Relaxed crystal structures

BaCuF4 (I4/mcm), relaxed in r2SCAN:
{"group": "I4/mcm", "cell": {"a": 5.99, "c": 10.936}, "sites": [["Cu", "4d", 0, 0.5, 0], ["Ba", "4a", 0, 0, 0.25], ["F", "16l", 0.1595, 0.6595, 0.1202]]}

CuHgF4 (I4/mcm), relaxed in r2SCAN:
{"group": "I4/mcm", "cell": {"a": 5.441, "c": 10.43}, "sites": [["Cu", "4d", 0, 0.5, 0], ["Hg", "4a", 0, 0, 0.25], ["F", "16l", 0.178, 0.678, 0.1252]]}

BaCrF4 (I4/mcm), relaxed in PBEsol:
{"group": "I4/mcm", "cell": {"a": 6.006, "c": 11.021}, "sites": [["Cr", "4d", 0, 0.5, 0], ["Ba", "4a", 0, 0, 0.25], ["F", "16l", 0.1634, 0.6634, 0.1231]]}

PbCuF4 (I4/mcm), relaxed in PBEsol:
{"group": "I4/mcm", "cell": {"a": 5.717, "c": 10.718}, "sites": [["Cu", "4d", 0, 0.5, 0], ["Pb", "4a", 0, 0, 0.25], ["F", "16l", 0.1681, 0.6681, 0.1227]]}

CaCrF4 (I4/mcm), relaxed in PBEsol:
{"group": "I4/mcm", "cell": {"a": 5.422, "c": 10.49}, "sites": [["Cr", "4d", 0, 0.5, 0], ["Ca", "4a", 0, 0, 0.25], ["F", "16l", 0.1816, 0.6816, 0.1306]]}
